Relaxed surfaces of CaHf2N3 (C2/m)

Miller indices refer to the conventional cell with roughly a = 5.7 Å, b = 9.9 Å, c = 5.7 Å, beta = 109.4°. A slab's termination, or an adsorbate's site, needn't be the most stable one. Unless it was free, the lattice is the bulk crystal's, which may come from another functional.

A (10-1) slab (10 Ca, 20 Hf and 30 N atoms), relaxed in r2SCAN:
60
Lattice="6.5556 0 0 0 9.7669 0 0 0 24.4502" pbc="T T F"
Ca 6.554 1.636 7.445
Ca 6.554 8.131 7.445
N 4.715 0 7.644
N 1.714 3.367 7.556
N 1.714 6.4 7.556
N 1.807 0 7.716
N 4.865 3.342 7.689
N 4.865 6.424 7.689
Hf 3.27 1.613 7.758
Hf 0.037 4.883 7.78
Hf 3.274 4.883 7.803
Hf 3.27 8.154 7.758
N 3.329 1.574 9.794
N 3.329 8.193 9.794
Hf 1.525 0 9.945
N 6.489 1.555 9.941
Hf 4.954 3.207 9.947
N 3.405 4.883 9.911
N 6.439 4.883 9.861
Hf 4.954 6.56 9.947
N 6.489 8.212 9.941
Hf 4.943 0 9.955
Ca 1.619 3.232 9.974
Ca 1.619 6.535 9.974
N 4.916 3.331 12.122
N 4.916 6.435 12.122
N 1.479 0 12.227
N 5.006 0 12.224
Ca 3.242 1.618 12.225
Hf 6.52 1.636 12.225
Hf 3.242 4.883 12.225
Hf 6.52 4.883 12.225
Ca 3.242 8.148 12.225
Hf 6.52 8.131 12.225
N 1.568 3.331 12.329
N 1.568 6.435 12.329
Hf 1.542 0 14.495
Hf 4.96 0 14.506
N 6.551 1.555 14.509
Hf 1.531 3.207 14.504
Ca 4.865 3.232 14.476
N 3.08 4.883 14.539
Ca 4.865 6.535 14.476
Hf 1.531 6.56 14.504
N 6.551 8.212 14.509
N 0.046 4.883 14.589
N 3.156 1.574 14.656
N 3.156 8.193 14.656
Hf 3.211 4.883 16.647
N 4.678 0 16.734
Hf 3.215 1.613 16.692
Hf 6.448 4.883 16.671
Hf 3.215 8.154 16.692
N 1.77 0 16.806
N 1.62 3.342 16.761
N 1.62 6.424 16.761
N 4.771 3.367 16.894
N 4.771 6.4 16.894
Ca 6.486 1.636 17.005
Ca 6.486 8.131 17.005

A (131) slab (10 Ca, 20 Hf and 30 N atoms), relaxed in r2SCAN:
60
Lattice="7.3166 0 0 2.9657 8.7527 0 0 0 24.454" pbc="T T F"
Ca 5.502 5.452 7.448
Ca 4.05 8.395 7.434
N 6.103 0.425 7.575
N 4.75 3.141 7.558
N 1.815 1.93 7.693
N 7.785 4.687 7.678
N 3.149 6.112 7.698
N 6.425 7.74 7.674
Hf 4.068 1.096 7.79
Hf 6.933 2.55 7.794
Hf 2.542 4.008 7.773
Hf 8.443 6.925 7.759
N 2.483 4.042 9.807
N 8.428 6.844 9.797
N 3.927 1.049 9.899
N 7.06 2.596 9.873
N 5.528 5.56 9.943
Hf 6.221 7.635 9.919
Ca 6.245 0.345 9.983
Hf 1.821 1.745 9.952
Ca 4.765 3.316 9.977
Hf 7.64 4.76 9.987
Hf 3.41 6.242 9.959
N 4.156 8.354 9.952
N 1.855 1.754 12.12
N 6.207 7.726 12.115
Hf 4.057 1.104 12.227
Hf 7 2.571 12.21
Ca 2.603 4.026 12.221
N 7.633 4.705 12.243
Hf 5.54 5.481 12.227
N 3.447 6.256 12.211
Ca 8.478 6.935 12.234
Hf 4.081 8.391 12.244
N 6.259 0.455 12.334
N 4.873 3.235 12.339
Hf 6.294 0.463 14.502
Ca 1.87 1.864 14.471
N 6.924 2.608 14.502
Hf 4.859 3.326 14.535
Hf 7.67 4.72 14.495
N 5.552 5.402 14.511
Hf 3.44 6.202 14.467
Ca 6.315 7.646 14.477
N 4.187 1.16 14.555
N 8.597 6.92 14.647
N 4.021 8.365 14.581
N 2.652 4.118 14.657
Hf 4.047 1.113 16.664
Hf 2.637 4.037 16.695
Hf 8.538 6.954 16.681
Hf 4.147 8.411 16.66
N 6.299 0.279 16.761
N 4.656 3.221 16.78
N 7.931 4.85 16.756
N 3.295 6.275 16.776
N 2.012 1.783 16.879
N 6.33 7.821 16.896
Ca 7.03 2.566 17.02
Ca 5.578 5.51 17.006
